Relaxed structures: I41md NbP(001) on I4/mmm SrO2(001)

9 cells of NbP(001) on 8 of SrO2(001), with [100] along [110]; the film is strained by −0.1% and −0.1% in the plane and +0.2% along its normal. The learned potential PET-MAD placed the film on the substrate, for up to three pairs of terminations. DFT then relaxed up to 6 Å on each side of the interface, with the rest of the substrate held and the rest of the film rigid, and the same atoms of each slab alone.

The interface (45 Nb, 96 O, 45 P and 48 Sr atoms), relaxed in r2SCAN+rVV10:
234
Lattice="7.0633 7.0633 0 -7.0633 7.0633 0 0 0 48" pbc="T T F"
O -0.004 3.525 7.273
O -3.536 7.056 7.273
O -0.004 7.056 7.273
O 3.528 7.056 7.273
O -3.535 10.588 7.273
O -0.004 10.588 7.273
O 3.528 10.588 7.273
O -0.004 14.12 7.273
Sr -1.77 5.291 8.072
Sr 1.762 5.291 8.072
Sr -5.301 8.822 8.072
Sr -1.77 8.822 8.072
Sr 1.762 8.822 8.072
Sr 5.294 8.822 8.072
Sr -1.77 12.354 8.072
Sr 1.762 12.354 8.072
O -0.003 3.525 8.781
O -3.535 7.057 8.781
O -0.003 7.057 8.781
O 3.528 7.057 8.781
O -3.535 10.588 8.781
O -0.003 10.588 8.781
O 3.528 10.588 8.781
O -0.003 14.12 8.781
O 1.756 1.771 10.625
O -1.775 5.303 10.625
O 1.756 5.303 10.625
O 5.288 5.303 10.625
O -1.775 8.835 10.625
O 1.756 8.835 10.625
O 5.288 8.835 10.625
O 1.756 12.366 10.625
Sr -0.005 3.532 11.376
Sr 3.527 3.532 11.376
Sr -3.536 7.064 11.376
Sr -0.005 7.064 11.376
Sr 3.527 7.064 11.376
Sr 7.059 7.064 11.376
Sr -0.005 10.595 11.376
Sr 3.527 10.596 11.376
O -1.766 1.766 12.116
O 1.766 1.766 12.116
O -5.298 5.298 12.116
O -1.766 5.298 12.116
O 1.766 5.298 12.116
O 5.298 5.298 12.116
O -1.766 8.829 12.116
O 1.766 8.829 12.116
O 0 0 13.939
O -3.532 3.532 13.939
O 0 3.532 13.939
O 3.532 3.532 13.939
O -3.532 7.063 13.939
O 0 7.063 13.939
O 3.532 7.063 13.939
O 0 10.595 13.939
Sr -1.766 1.766 14.688
Sr 1.766 1.766 14.688
Sr -5.298 5.298 14.688
Sr -1.766 5.298 14.688
Sr 1.766 5.298 14.688
Sr 5.298 5.298 14.688
Sr -1.766 8.829 14.688
Sr 1.766 8.829 14.688
O 0 0 15.437
O -3.532 3.532 15.437
O 0 3.532 15.437
O 3.532 3.532 15.437
O -3.532 7.063 15.437
O 0 7.063 15.437
O 3.532 7.063 15.437
O 0 10.595 15.437
O -1.766 1.766 17.259
O 1.766 1.766 17.259
O -5.298 5.298 17.259
O -1.766 5.298 17.259
O 1.766 5.298 17.259
O 5.298 5.298 17.259
O -1.766 8.829 17.259
O 1.766 8.829 17.259
Sr 0 0 18.008
Sr -3.532 3.532 18.008
Sr 0 3.532 18.008
Sr 3.532 3.532 18.008
Sr -3.532 7.063 18.008
Sr 0 7.063 18.008
Sr 3.532 7.063 18.008
Sr 0 10.595 18.008
O -1.766 1.766 18.757
O 1.766 1.766 18.757
O -5.298 5.298 18.757
O -1.766 5.298 18.757
O 1.766 5.298 18.757
O 5.298 5.298 18.757
O -1.766 8.829 18.757
O 1.766 8.829 18.757
O 0 0 20.579
O -3.532 3.532 20.579
O 0 3.532 20.579
O 3.532 3.532 20.579
O -3.532 7.063 20.579
O 0 7.063 20.579
O 3.532 7.063 20.579
O 0 10.595 20.579
Sr 1.77 8.827 21.346
Sr -1.759 1.767 21.402
Sr -5.305 5.305 21.448
Sr 1.758 5.289 21.45
Sr -1.758 12.348 21.448
Sr -1.756 5.306 21.455
Sr -5.292 8.828 21.455
Sr -1.782 8.827 21.451
O -0.019 3.526 22.047
O 3.539 3.543 22.049
O 0.024 7.102 22.048
O 3.521 7.085 22.04
O 7.04 7.07 22.043
O 0.024 10.549 22.046
O 3.522 10.571 22.04
O -3.521 7.048 22.05
O -5.289 8.825 23.981
O -1.722 12.325 24.029
O -1.721 5.323 24.055
O 1.735 5.287 24.092
O 1.732 12.372 24.068
O -1.765 1.768 24.166
O -1.806 8.823 24.174
O 1.794 8.824 24.26
Sr -0.002 0.016 24.448
Sr -3.524 3.538 24.383
Sr 3.544 7.048 24.386
Sr 0.013 10.574 24.442
Sr 0.01 3.506 24.473
Sr 3.507 3.552 24.495
Sr -3.562 7.034 24.506
Sr 0.012 7.081 24.454
O -3.358 4.528 26.611
O 3.871 6.074 26.616
O 0.184 0.44 26.985
O 2.855 3.138 26.992
O -4.169 7.502 27.037
O 0.165 7.492 27.048
O 0.153 10.225 27.01
O 0.165 3.128 27.07
Nb -0.725 1.751 28.222
Nb -5.604 6.678 28.231
Nb -3.438 8.885 28.212
Nb 1.202 8.908 28.169
Nb 1.517 3.983 28.271
Nb -3.227 4.202 28.335
Nb 3.851 6.433 28.339
Nb -0.799 6.578 28.427
Nb -0.803 11.144 28.405
P 3.795 8.85 29.118
P 1.524 6.383 29.32
P 1.506 11.309 29.316
P -0.918 4.217 29.356
P 3.866 4.162 29.393
P -3.158 6.451 29.387
P 6.171 6.466 29.352
P -1.043 8.851 29.391
P 1.475 1.784 29.479
Nb 0.293 7.671 31.215
Nb 4.991 7.693 31.225
Nb 2.64 10.014 31.204
Nb 0.275 2.979 31.254
Nb -2.046 5.324 31.297
Nb 2.645 5.318 31.281
Nb -4.401 7.659 31.268
Nb -2.062 10.037 31.289
Nb 0.298 12.383 31.252
P 0.283 0.62 32.217
P -2.089 2.959 32.195
P 2.637 2.958 32.225
P -4.413 5.296 32.209
P 0.303 5.334 32.22
P 5.005 5.347 32.216
P -2.04 7.677 32.224
P 2.645 7.682 32.191
P 0.309 10.017 32.206
Nb 1.47 1.79 34.123
Nb -0.885 4.144 34.123
Nb 3.824 4.144 34.123
Nb -3.239 6.499 34.123
Nb 1.47 6.498 34.123
Nb 6.179 6.498 34.123
Nb -0.885 8.853 34.123
Nb 3.824 8.853 34.123
Nb 1.47 11.207 34.123
P -0.884 1.791 35.071
P -3.238 4.145 35.071
P 1.471 4.145 35.071
P -5.593 6.5 35.071
P -0.884 6.5 35.071
P 3.825 6.5 35.071
P -3.238 8.854 35.071
P 1.471 8.854 35.071
P -0.884 11.208 35.071
Nb 0.294 0.612 36.962
Nb -2.06 2.967 36.962
Nb 2.649 2.967 36.962
Nb -4.415 5.321 36.962
Nb 0.294 5.321 36.962
Nb 5.003 5.321 36.962
Nb -2.06 7.676 36.962
Nb 2.649 7.676 36.962
Nb 0.294 10.03 36.962
P 0.294 2.967 37.929
P -2.06 5.321 37.929
P 2.649 5.321 37.929
P -4.415 7.675 37.929
P 0.294 7.675 37.929
P 5.003 7.675 37.929
P -2.06 10.03 37.929
P 2.649 10.03 37.929
P 0.294 12.384 37.929
Nb -0.881 1.793 39.866
Nb -3.235 4.147 39.866
Nb 1.473 4.147 39.866
Nb -5.59 6.501 39.866
Nb -0.881 6.501 39.866
Nb 3.828 6.501 39.866
Nb -3.236 8.856 39.866
Nb 1.473 8.856 39.866
Nb -0.881 11.21 39.866
P 1.471 1.792 40.752
P -0.884 4.147 40.752
P 3.825 4.147 40.752
P -3.238 6.501 40.752
P 1.471 6.501 40.752
P 6.18 6.501 40.752
P -0.884 8.856 40.752
P 3.825 8.855 40.752
P 1.471 11.21 40.752

The strained slab of I41md NbP(001) alone (45 Nb and 45 P atoms), relaxed in r2SCAN+rVV10:
90
Lattice="7.0633 7.0633 0 -7.0633 7.0633 0 0 0 25.6" pbc="T T F"
Nb -0.888 1.78 6.64
Nb -3.243 4.134 6.64
Nb 1.466 4.134 6.64
Nb -5.597 6.489 6.64
Nb -0.888 6.489 6.64
Nb 3.821 6.489 6.64
Nb -3.243 8.843 6.64
Nb 1.466 8.843 6.64
Nb -0.888 11.198 6.64
P 1.466 1.78 7.455
P -0.888 4.134 7.455
P 3.821 4.134 7.455
P -3.243 6.489 7.455
P 1.466 6.489 7.455
P 6.175 6.489 7.455
P -0.888 8.843 7.455
P 3.821 8.843 7.455
P 1.466 11.198 7.455
Nb 0.289 2.957 9.367
Nb -2.065 5.311 9.367
Nb 2.644 5.311 9.367
Nb -4.419 7.665 9.367
Nb 0.289 7.665 9.367
Nb 4.998 7.665 9.367
Nb -2.065 10.02 9.367
Nb 2.644 10.02 9.367
Nb 0.289 12.374 9.367
P 0.29 0.602 10.33
P -2.065 2.957 10.33
P 2.644 2.957 10.33
P -4.419 5.311 10.33
P 0.289 5.311 10.33
P 4.998 5.311 10.33
P -2.065 7.665 10.33
P 2.644 7.665 10.33
P 0.29 10.02 10.33
Nb 1.467 1.779 12.233
Nb -0.887 4.133 12.233
Nb 3.822 4.133 12.233
Nb -3.241 6.488 12.233
Nb 1.467 6.488 12.233
Nb 6.176 6.488 12.233
Nb -0.887 8.842 12.233
Nb 3.822 8.842 12.233
Nb 1.467 11.197 12.233
P -0.886 1.78 13.181
P -3.241 4.134 13.181
P 1.468 4.134 13.181
P -5.595 6.489 13.181
P -0.886 6.489 13.181
P 3.823 6.489 13.181
P -3.24 8.843 13.181
P 1.468 8.843 13.181
P -0.886 11.198 13.181
Nb 0.292 0.602 15.072
Nb -2.062 2.956 15.072
Nb 2.646 2.956 15.072
Nb -4.417 5.311 15.072
Nb 0.292 5.311 15.072
Nb 5.001 5.311 15.072
Nb -2.062 7.665 15.072
Nb 2.646 7.665 15.072
Nb 0.292 10.02 15.072
P 0.292 2.956 16.04
P -2.063 5.31 16.04
P 2.646 5.31 16.04
P -4.417 7.665 16.04
P 0.292 7.665 16.04
P 5.001 7.665 16.04
P -2.063 10.019 16.04
P 2.646 10.019 16.04
P 0.292 12.374 16.04
Nb -0.883 1.782 17.976
Nb -3.238 4.136 17.976
Nb 1.471 4.136 17.976
Nb -5.592 6.491 17.976
Nb -0.883 6.491 17.976
Nb 3.825 6.491 17.976
Nb -3.238 8.845 17.976
Nb 1.471 8.845 17.976
Nb -0.883 11.2 17.976
P 1.468 1.781 18.862
P -0.886 4.136 18.862
P 3.823 4.136 18.862
P -3.24 6.49 18.862
P 1.468 6.49 18.862
P 6.177 6.49 18.862
P -0.886 8.845 18.862
P 3.823 8.845 18.862
P 1.468 11.199 18.862
